Relaxed crystal structures

SrCaP2 (P-62m), relaxed in r2SCAN:
{"group": "P-62m", "cell": {"a": 7.824, "c": 5.944}, "sites": [["Sr", "3f", 0.3614, 0, 0], ["Ca", "3g", 0.6924, 0, 0.5], ["P", "2e", 0, 0, 0.1935], ["P", "4h", "1/3", "2/3", 0.3099]]}
